Relaxed structures: Pm-3m BaMoO3(100) on Fd-3m Si(100)

1 cell of BaMoO3(100) on 1 of Si(100), with [001] along [011]; the film is strained by −4.7% and −4.7% in the plane and +4.3% along its normal. The learned potential PET-MAD placed the film on the substrate, for up to three pairs of terminations. DFT then relaxed up to 6 Å on each side of the interface, with the rest of the substrate held and the rest of the film rigid, and the same atoms of each slab alone.

The strained slab of Pm-3m BaMoO3(100) alone (3 Ba, 3 Mo and 9 O atoms), relaxed in r2SCAN+rVV10:
15
Lattice="3.8403 0 0 0 3.8403 0 0 0 24" pbc="T T F"
O 3.821 1.907 6.747
O 1.901 3.828 6.747
Mo 1.901 1.907 6.84
Ba 3.821 3.827 8.773
O 1.9 1.907 8.85
O 3.821 1.907 10.938
O 1.9 3.828 10.938
Mo 1.901 1.907 10.954
O 1.901 1.909 13.018
Ba 3.819 3.826 13.039
Mo 1.903 1.907 15.149
O 3.823 1.907 15.162
O 1.906 3.826 15.163
Ba 3.825 3.828 17.237
O 1.903 1.907 17.253

The interface (3 Ba, 2 H, 3 Mo, 9 O and 17 Si atoms), relaxed in r2SCAN+rVV10:
34
Lattice="3.8403 0 0 0 3.8403 0 0 0 50.4" pbc="T T F"
H 1.923 1.659 7.59
H 1.915 3.691 8.74
Si 1.92 2.223 8.963
Si 3.839 1.895 10.255
Si 0 3.818 11.611
Si 1.92 0.002 12.967
Si 1.92 1.92 14.322
Si 0 1.92 15.68
Si 0 0 17.037
Si 1.92 0 18.395
Si 1.92 1.92 19.753
Si 0 1.92 21.11
Si 0 0 22.468
Si 1.92 0 23.826
Si 1.92 1.92 25.184
Si 0.004 1.919 26.548
Si 3.829 3.839 27.912
Si 1.912 3.837 29.285
Si 2.557 1.917 30.502
O 2.153 1.916 32.208
Ba 0.34 3.836 32.37
O 0.314 1.916 34.436
O 2.237 3.836 34.426
Mo 2.234 1.916 34.451
Ba 0.32 3.835 36.542
O 2.243 1.915 36.556
Mo 2.24 1.915 38.641
O 0.321 1.915 38.664
O 2.243 3.834 38.665
O 2.241 1.912 40.776
Ba 0.318 3.834 40.789
Mo 2.24 1.917 42.767
O 0.32 1.915 42.853
O 2.242 3.835 42.853

The strained slab of Pm-3m BaMoO3(100) alone (3 Ba, 3 Mo and 9 O atoms), relaxed in r2SCAN+rVV10:
15
Lattice="3.8403 0 0 0 3.8403 0 0 0 24" pbc="T T F"
O 2.268 1.914 6.748
Ba 0.347 3.835 6.743
O 0.348 1.915 8.828
Mo 2.268 1.915 8.824
O 2.268 3.835 8.828
Ba 0.347 3.835 10.93
O 2.268 1.915 10.995
Mo 2.268 1.915 13.041
O 0.348 1.915 13.065
O 2.27 3.834 13.065
O 2.268 1.912 15.176
Ba 0.346 3.834 15.19
Mo 2.268 1.917 17.168
O 0.347 1.915 17.253
O 2.269 3.834 17.253
